Relaxed structures from a DFT study of the Σ3 (111)[1-10] symmetric tilt grain boundary in fcc Rh

They can include metastable forms and reference structures, such as a clean host or a free molecule. Learned potentials proposed many of the starting structures, and made any amorphous part.

One form of the boundary (Rh12), relaxed in r2SCAN:
{"group": "P6_3/mmc", "cell": {"a": 2.687, "c": 26.337}, "sites": [["Rh", "2a", 0, 0, 0], ["Rh", "2b", 0, 0, 0.25], ["Rh", "4f", "1/3", "2/3", 0.0834], ["Rh", "4f", "1/3", "2/3", 0.6664]]}

The boundary's supercell (Rh144), relaxed in r2SCAN:
144
Lattice="8.0623 4.6548 0 -8.0623 4.6548 0 0 0 26.3366" pbc="T T T"
Rh -0.672 1.164 1.076
Rh 2.015 1.164 1.076
Rh -4.704 3.491 1.076
Rh -2.016 3.491 1.076
Rh 0.671 3.491 1.076
Rh 3.359 3.491 1.076
Rh 6.046 3.491 1.076
Rh -3.36 5.819 1.075
Rh -0.672 5.818 1.076
Rh 2.015 5.818 1.076
Rh 4.703 5.819 1.076
Rh 0.671 8.146 1.076
Rh 0.672 0.388 3.274
Rh -3.36 2.715 3.274
Rh -0.673 2.715 3.274
Rh 2.015 2.715 3.273
Rh 4.703 2.715 3.274
Rh -4.703 5.042 3.273
Rh -2.016 5.043 3.274
Rh 0.671 5.043 3.274
Rh 3.359 5.043 3.273
Rh 6.046 5.043 3.274
Rh -0.673 7.37 3.273
Rh 2.015 7.37 3.274
Rh -2.016 1.939 5.459
Rh 0.672 1.939 5.459
Rh 3.359 1.939 5.458
Rh -6.047 4.267 5.459
Rh -3.359 4.267 5.459
Rh -0.672 4.267 5.459
Rh 2.015 4.267 5.459
Rh 4.703 4.267 5.459
Rh 7.39 4.267 5.459
Rh -2.016 6.594 5.459
Rh 0.672 6.594 5.459
Rh 3.359 6.594 5.459
Rh -0.672 1.164 7.66
Rh 2.016 1.164 7.66
Rh -4.703 3.491 7.66
Rh -2.015 3.491 7.66
Rh 0.672 3.491 7.66
Rh 3.359 3.491 7.66
Rh 6.047 3.491 7.66
Rh -3.359 5.819 7.66
Rh -0.672 5.818 7.66
Rh 2.016 5.818 7.66
Rh 4.703 5.819 7.66
Rh 0.672 8.146 7.66
Rh -2.015 1.94 9.861
Rh 0.672 1.94 9.861
Rh 3.36 1.939 9.861
Rh -6.046 4.267 9.861
Rh -3.359 4.267 9.861
Rh -0.671 4.267 9.861
Rh 2.016 4.267 9.861
Rh 4.703 4.267 9.861
Rh 7.391 4.267 9.861
Rh -2.015 6.594 9.861
Rh 0.672 6.594 9.861
Rh 3.36 6.595 9.861
Rh 0.672 0.388 12.046
Rh -3.359 2.716 12.046
Rh -0.671 2.716 12.046
Rh 2.016 2.716 12.046
Rh 4.704 2.716 12.046
Rh -4.703 5.043 12.046
Rh -2.015 5.043 12.046
Rh 0.673 5.043 12.046
Rh 3.36 5.043 12.046
Rh 6.047 5.043 12.046
Rh -0.672 7.37 12.046
Rh 2.016 7.37 12.046
Rh -0.671 1.164 14.244
Rh 2.016 1.164 14.244
Rh -4.703 3.491 14.244
Rh -2.015 3.491 14.244
Rh 0.672 3.491 14.244
Rh 3.36 3.491 14.244
Rh 6.047 3.491 14.244
Rh -3.359 5.819 14.244
Rh -0.671 5.819 14.244
Rh 2.016 5.819 14.244
Rh 4.704 5.819 14.244
Rh 0.672 8.146 14.244
Rh -2.015 1.94 16.442
Rh 0.673 1.94 16.442
Rh 3.36 1.94 16.442
Rh -6.046 4.267 16.442
Rh -3.359 4.267 16.442
Rh -0.671 4.267 16.442
Rh 2.016 4.267 16.442
Rh 4.703 4.267 16.442
Rh 7.391 4.267 16.442
Rh -2.015 6.594 16.442
Rh 0.673 6.594 16.442
Rh 3.36 6.594 16.442
Rh 0.672 0.388 18.627
Rh -3.359 2.715 18.627
Rh -0.672 2.715 18.627
Rh 2.016 2.715 18.627
Rh 4.703 2.716 18.627
Rh -4.703 5.043 18.627
Rh -2.015 5.043 18.627
Rh 0.672 5.043 18.627
Rh 3.359 5.043 18.627
Rh 6.047 5.043 18.627
Rh -0.672 7.37 18.627
Rh 2.016 7.37 18.627
Rh -0.672 1.164 20.828
Rh 2.015 1.164 20.828
Rh -4.703 3.491 20.828
Rh -2.016 3.491 20.828
Rh 0.672 3.492 20.828
Rh 3.359 3.491 20.828
Rh 6.047 3.491 20.828
Rh -3.359 5.819 20.828
Rh -0.672 5.818 20.828
Rh 2.015 5.818 20.828
Rh 4.703 5.819 20.828
Rh 0.672 8.146 20.828
Rh 0.671 0.388 23.029
Rh -3.36 2.715 23.029
Rh -0.672 2.715 23.029
Rh 2.015 2.715 23.029
Rh 4.702 2.715 23.029
Rh -4.703 5.043 23.029
Rh -2.016 5.043 23.029
Rh 0.671 5.043 23.03
Rh 3.359 5.042 23.029
Rh 6.046 5.042 23.029
Rh -0.672 7.37 23.029
Rh 2.015 7.37 23.029
Rh -2.016 1.939 25.214
Rh 0.672 1.939 25.215
Rh 3.359 1.939 25.214
Rh -6.047 4.267 25.214
Rh -3.36 4.267 25.215
Rh -0.673 4.266 25.214
Rh 2.015 4.267 25.215
Rh 4.703 4.267 25.215
Rh 7.39 4.266 25.215
Rh -2.016 6.594 25.215
Rh 0.671 6.594 25.215
Rh 3.359 6.594 25.215

The cleaved cell (Rh12, net moment 1.2 μB), relaxed in r2SCAN:
12
Lattice="2.6874 0 0 1.3437 2.3274 0 0 0 39.3366" pbc="T T F"
Rh 2.016 1.163 7.636
Rh 3.36 1.939 9.783
Rh 0.672 0.388 11.963
Rh 2.016 1.163 14.173
Rh 3.36 1.939 16.374
Rh 0.672 0.388 18.56
Rh 2.016 1.163 20.769
Rh 0.672 0.388 22.973
Rh 3.36 1.939 25.162
Rh 2.016 1.163 27.372
Rh 0.672 0.388 29.553
Rh 3.36 1.939 31.7

The cleaved cell (Rh12, net moment 1.5 μB), relaxed in r2SCAN with forces of up to 0.17 eV/Å left:
12
Lattice="2.6874 0 0 1.3437 2.3274 0 0 0 39.3366" pbc="T T F"
Rh 3.36 1.939 7.625
Rh 2.016 1.163 9.784
Rh 3.36 1.939 11.98
Rh 0.672 0.388 14.18
Rh 2.016 1.163 16.376
Rh 3.36 1.939 18.576
Rh 0.672 0.388 20.769
Rh 2.016 1.163 22.972
Rh 0.672 0.388 25.18
Rh 3.36 1.939 27.382
Rh 2.016 1.163 29.565
Rh 0.672 0.388 31.711
